Relaxed structures: Pm-3m CsPbF3(100) on P-6m2 InSe(0001)

3 cells of CsPbF3(100) on 5 of InSe(0001), with [011] along [1-100]; the film is strained by +2.7% and −1.2% in the plane and +0.0% along its normal. The learned potential PET-MAD placed the film on the substrate, for up to three pairs of terminations. DFT then relaxed up to 6 Å on each side of the interface, with the rest of the substrate held and the rest of the film rigid, and the same atoms of each slab alone.

The interface (12 Cs, 36 F, 40 In, 12 Pb and 40 Se atoms), relaxed in r2SCAN+rVV10:
140
Lattice="0 6.9732 0 -10.0649 -3.4866 0 0 0 64" pbc="T T F"
Se -10.06 -3.48 6.827
Se -8.047 0.007 6.827
Se -4.021 0.007 6.827
Se -6.034 3.493 6.827
Se -2.008 3.493 6.827
In -10.06 -1.156 8.099
In -6.034 -1.156 8.099
In -8.047 2.331 8.099
In -4.021 2.331 8.099
In -2.008 5.817 8.099
In -6.039 -1.162 10.888
In -8.052 2.324 10.888
In -4.026 2.324 10.888
In 0 2.324 10.888
In -2.013 5.811 10.888
Se -8.052 0 12.156
Se -4.026 0 12.156
Se 0 0 12.156
Se -6.039 3.487 12.156
Se -2.013 3.487 12.156
Se -8.052 -2.324 15.277
Se -6.039 1.162 15.277
Se -2.013 1.162 15.277
Se -4.026 4.649 15.277
Se 0 4.649 15.277
In -8.052 0 16.546
In -4.026 0 16.546
In 0 0 16.546
In -6.039 3.487 16.546
In -2.013 3.487 16.546
In -8.052 0 19.333
In -4.026 0 19.333
In 0 0 19.333
In -6.039 3.487 19.333
In -2.013 3.487 19.333
Se -8.052 -2.324 20.601
Se -6.039 1.162 20.601
Se -2.013 1.162 20.601
Se -4.026 4.649 20.601
Se 0 4.649 20.601
Se -8.052 0 23.723
Se -4.026 0 23.723
Se 0 0 23.723
Se -6.039 3.487 23.723
Se -2.013 3.487 23.723
In -6.039 -1.162 24.991
In -8.052 2.324 24.991
In -4.026 2.324 24.991
In 0 2.324 24.991
In -2.013 5.811 24.991
In -6.039 -1.162 27.779
In -8.052 2.324 27.779
In -4.026 2.324 27.779
In 0 2.324 27.779
In -2.013 5.811 27.779
Se -8.052 0 29.046
Se -4.026 0 29.046
Se 0 0 29.046
Se -6.039 3.487 29.046
Se -2.013 3.487 29.046
Se -8.052 -2.324 32.168
Se -6.039 1.162 32.168
Se -2.013 1.162 32.168
Se -4.026 4.649 32.168
Se 0 4.649 32.168
In -8.053 -0.001 33.441
In -4.027 -0.001 33.437
In 0.001 0.002 33.427
In -6.041 3.484 33.446
In -2.014 3.489 33.425
In -8.069 0 36.236
In -4.039 -0.011 36.23
In -6.046 3.488 36.245
In -2.024 3.486 36.207
In -0.005 6.965 36.209
Se -8.066 -2.326 37.5
Se -6.05 1.158 37.499
Se -2.017 1.16 37.478
Se -4.031 4.64 37.501
Se -0.021 4.652 37.491
F -9.346 -0.112 40.488
F -6.148 3.261 40.488
F -2.724 5.993 40.471
Cs -5.682 -0.837 40.769
Cs -9.026 2.836 40.817
Cs -2.229 3.115 40.751
Pb -8.981 -0.585 42.792
Pb -2.3 -0.617 42.789
F -0.755 1.445 42.759
Pb -5.632 2.835 42.792
F -4.187 0.694 42.879
F -7.482 1.403 42.935
F -0.58 4.472 43.041
F -3.877 4.654 42.999
F -7.233 4.453 43.055
F -9.066 -0.617 45.18
Cs -5.711 -0.617 45.18
F -2.356 -0.617 45.18
Cs -9.066 2.869 45.18
F -5.711 2.869 45.18
Cs -2.356 2.869 45.18
F -7.388 -2.361 47.58
Pb -9.066 -0.617 47.58
Pb -2.356 -0.617 47.58
F -7.388 1.126 47.58
F -4.033 1.126 47.58
F -0.678 1.126 47.58
Pb -5.711 2.869 47.58
F -4.033 4.612 47.58
F -0.678 4.612 47.58
F -9.066 -0.617 49.98
Cs -5.711 -0.617 49.98
F -2.356 -0.617 49.98
Cs -9.066 2.869 49.98
F -5.711 2.869 49.98
Cs -2.356 2.869 49.98
F -7.388 -2.361 52.38
Pb -9.066 -0.617 52.38
Pb -2.356 -0.617 52.38
F -7.388 1.126 52.38
F -4.033 1.126 52.38
F -0.678 1.126 52.38
Pb -5.711 2.869 52.38
F -4.033 4.612 52.38
F -0.678 4.612 52.38
Cs -5.712 -0.617 54.734
Cs -9.067 2.87 54.734
Cs -2.357 2.87 54.734
F -9.058 -0.615 54.859
F -2.348 -0.615 54.859
F -5.703 2.871 54.859
F -7.386 -2.373 56.669
F -7.381 1.143 56.668
F -4.031 1.113 56.669
F -0.671 1.143 56.668
F -4.026 4.63 56.668
F -0.676 4.6 56.669
Pb -9.071 -0.614 57.062
Pb -2.361 -0.614 57.062
Pb -5.716 2.872 57.062

The strained slab of Pm-3m CsPbF3(100) alone (12 Cs, 36 F and 12 Pb atoms), relaxed in r2SCAN+rVV10:
60
Lattice="0 6.9732 0 -10.0649 -3.4866 0 0 0 30.24" pbc="T T F"
F -9.303 -0.117 6.833
F -6.019 3.172 6.832
F -2.61 5.995 6.821
Cs -5.626 -0.873 7.034
Cs -2.216 3.095 7.013
Cs -8.992 2.825 7.088
F -0.727 1.424 8.992
Pb -8.98 -0.572 9.128
Pb -2.294 -0.62 9.13
F -4.246 0.639 9.148
Pb -5.622 2.817 9.136
F -7.521 1.44 9.244
F -7.205 -2.484 9.274
F -0.607 4.477 9.335
F -3.833 4.605 9.252
F -9.073 -0.615 11.552
Cs -5.718 -0.615 11.552
F -2.364 -0.615 11.552
Cs -9.073 2.871 11.552
F -5.718 2.871 11.552
Cs -2.364 2.872 11.552
F -7.396 -2.358 13.952
Pb -9.073 -0.615 13.952
Pb -2.364 -0.615 13.952
F -7.396 1.128 13.952
F -4.041 1.128 13.952
F -0.686 1.128 13.952
Pb -5.718 2.871 13.952
F -4.041 4.615 13.952
F -0.686 4.615 13.952
F -9.073 -0.615 16.352
Cs -5.718 -0.615 16.352
F -2.364 -0.615 16.352
Cs -9.073 2.871 16.352
F -5.718 2.871 16.352
Cs -2.364 2.872 16.352
F -7.396 -2.358 18.752
Pb -9.073 -0.615 18.752
Pb -2.364 -0.615 18.752
F -7.396 1.128 18.752
F -4.041 1.128 18.752
F -0.686 1.128 18.752
Pb -5.718 2.871 18.752
F -4.041 4.615 18.752
F -0.686 4.615 18.752
Cs -5.72 -0.615 21.106
Cs -9.075 2.872 21.106
Cs -2.365 2.872 21.106
F -9.066 -0.613 21.231
F -2.356 -0.613 21.231
F -5.711 2.874 21.231
F -7.394 -2.371 23.041
F -7.389 1.146 23.04
F -4.039 1.116 23.041
F -0.679 1.146 23.04
F -4.034 4.632 23.04
F -0.684 4.602 23.041
Pb -9.079 -0.612 23.434
Pb -2.369 -0.612 23.434
Pb -5.724 2.874 23.434

The interface (12 Cs, 36 F, 40 In, 12 Pb and 40 Se atoms), relaxed in r2SCAN+rVV10:
140
Lattice="0 6.9732 0 -10.0649 -3.4866 0 0 0 64" pbc="T T F"
Se -10.06 -3.48 6.723
Se -8.047 0.007 6.723
Se -4.021 0.007 6.723
Se -6.034 3.493 6.723
Se -2.008 3.493 6.723
In -10.06 -1.156 7.995
In -6.034 -1.156 7.995
In -8.047 2.331 7.995
In -4.021 2.331 7.995
In -2.008 5.817 7.995
In -6.039 -1.162 10.784
In -8.052 2.324 10.784
In -4.026 2.324 10.784
In 0 2.324 10.784
In -2.013 5.811 10.784
Se -8.052 0 12.052
Se -4.026 0 12.052
Se 0 0 12.052
Se -6.039 3.487 12.052
Se -2.013 3.487 12.052
Se -8.052 -2.324 15.174
Se -6.039 1.162 15.174
Se -2.013 1.162 15.174
Se -4.026 4.649 15.174
Se 0 4.649 15.174
In -8.052 0 16.442
In -4.026 0 16.442
In 0 0 16.442
In -6.039 3.487 16.442
In -2.013 3.487 16.442
In -8.052 0 19.229
In -4.026 0 19.229
In 0 0 19.229
In -6.039 3.487 19.229
In -2.013 3.487 19.229
Se -8.052 -2.324 20.497
Se -6.039 1.162 20.497
Se -2.013 1.162 20.497
Se -4.026 4.649 20.497
Se 0 4.649 20.497
Se -8.052 0 23.619
Se -4.026 0 23.619
Se 0 0 23.619
Se -6.039 3.487 23.619
Se -2.013 3.487 23.619
In -6.039 -1.162 24.887
In -8.052 2.324 24.887
In -4.026 2.324 24.887
In 0 2.324 24.887
In -2.013 5.811 24.887
In -6.039 -1.162 27.675
In -8.052 2.324 27.675
In -4.026 2.324 27.675
In 0 2.324 27.675
In -2.013 5.811 27.675
Se -8.052 0 28.942
Se -4.026 0 28.942
Se 0 0 28.942
Se -6.039 3.487 28.942
Se -2.013 3.487 28.942
Se -8.052 -2.324 32.064
Se -6.039 1.162 32.064
Se -2.013 1.162 32.064
Se -4.026 4.649 32.064
Se 0 4.649 32.064
In -8.052 0 33.331
In -4.027 0 33.326
In 0 0 33.331
In -6.04 3.486 33.331
In -2.012 3.486 33.328
In -8.052 0.01 36.12
In -4.033 -0.016 36.112
In 0.001 0.001 36.121
In -6.047 3.479 36.12
In -2.003 3.473 36.114
Se -8.054 -2.313 37.387
Se -2.022 1.146 37.386
Se -6.035 1.156 37.396
Se -4.021 4.627 37.376
Se 0 4.652 37.394
Pb -4.425 -0.627 40.572
Pb -7.777 2.815 40.564
Pb -1.066 2.84 40.568
F -9.436 -2.462 40.936
F -6.097 4.584 40.906
F -2.7 4.556 40.948
F -6.073 1.049 41.045
F -9.439 1.08 41.01
F -2.754 1.122 41.004
F -4.397 -0.738 42.764
F -1.035 2.805 42.764
F -7.751 2.878 42.76
Cs -7.778 -0.699 42.871
Cs -4.421 2.869 42.87
Cs -1.062 6.322 42.869
F -9.451 -2.403 45.22
Pb -4.419 -0.66 45.22
F -9.451 1.084 45.22
F -6.096 1.084 45.22
F -2.741 1.084 45.22
Pb -7.774 2.827 45.22
Pb -1.064 2.827 45.22
F -6.096 4.57 45.22
F -2.741 4.57 45.22
Cs -7.774 -0.66 47.62
F -4.419 -0.66 47.62
F -7.774 2.827 47.62
Cs -4.419 2.827 47.62
F -1.064 2.827 47.62
Cs -1.064 6.314 47.62
F -9.451 -2.403 50.02
Pb -4.419 -0.66 50.02
F -9.451 1.084 50.02
F -6.096 1.084 50.02
F -2.741 1.084 50.02
Pb -7.774 2.827 50.02
Pb -1.064 2.827 50.02
F -6.096 4.57 50.02
F -2.741 4.57 50.02
Cs -7.774 -0.66 52.42
F -4.419 -0.66 52.42
F -7.774 2.827 52.42
Cs -4.419 2.827 52.42
F -1.064 2.827 52.42
Cs -1.064 6.314 52.42
Pb -4.385 -0.655 54.946
Pb -7.74 2.831 54.946
Pb -1.03 2.831 54.946
F -9.449 -2.469 55.038
F -6.094 1.017 55.038
F -9.434 1.142 55.036
F -2.724 1.142 55.036
F -2.739 4.504 55.038
F -6.079 4.629 55.036
Cs -7.75 -0.663 57.051
Cs -4.395 2.824 57.051
Cs -1.04 6.31 57.051
F -4.432 -0.641 57.24
F -7.787 2.845 57.24
F -1.077 2.845 57.24

The strained slab of Pm-3m CsPbF3(100) alone (12 Cs, 36 F and 12 Pb atoms), relaxed in r2SCAN+rVV10:
60
Lattice="0 6.9732 0 -10.0649 -3.4866 0 0 0 30.24" pbc="T T F"
Pb -4.432 -0.654 6.766
Pb -7.79 2.831 6.768
Pb -1.075 2.836 6.768
F -9.437 -2.446 7.161
F -6.079 1.041 7.156
F -9.431 1.139 7.172
F -2.718 1.135 7.152
F -2.724 4.528 7.166
F -6.076 4.623 7.162
F -4.38 -0.642 8.966
F -7.725 2.84 8.967
F -1.029 2.824 8.968
Cs -7.774 -0.657 9.086
Cs -4.431 2.828 9.084
Cs -1.072 6.33 9.085
F -9.455 -2.405 11.455
Pb -4.423 -0.662 11.455
F -9.455 1.081 11.455
F -6.1 1.081 11.455
F -2.745 1.081 11.455
Pb -7.778 2.824 11.455
Pb -1.068 2.825 11.455
F -6.1 4.568 11.455
F -2.745 4.568 11.455
Cs -7.778 -0.662 13.855
F -4.423 -0.662 13.855
F -7.778 2.824 13.855
Cs -4.423 2.824 13.855
F -1.068 2.825 13.855
Cs -1.068 6.311 13.855
F -9.455 -2.405 16.255
Pb -4.423 -0.662 16.255
F -9.455 1.081 16.255
F -6.1 1.081 16.255
F -2.745 1.081 16.255
Pb -7.778 2.824 16.255
Pb -1.068 2.825 16.255
F -6.1 4.568 16.255
F -2.745 4.568 16.255
Cs -7.778 -0.662 18.655
F -4.423 -0.662 18.655
F -7.778 2.824 18.655
Cs -4.423 2.824 18.655
F -1.068 2.825 18.655
Cs -1.068 6.311 18.655
Pb -4.389 -0.658 21.181
Pb -7.744 2.829 21.181
Pb -1.034 2.829 21.181
F -9.453 -2.472 21.273
F -6.098 1.015 21.273
F -9.438 1.14 21.271
F -2.728 1.14 21.271
F -2.743 4.501 21.273
F -6.083 4.626 21.271
Cs -7.754 -0.665 23.285
Cs -4.399 2.821 23.285
Cs -1.044 6.308 23.285
F -4.436 -0.644 23.474
F -7.791 2.843 23.474
F -1.081 2.843 23.474
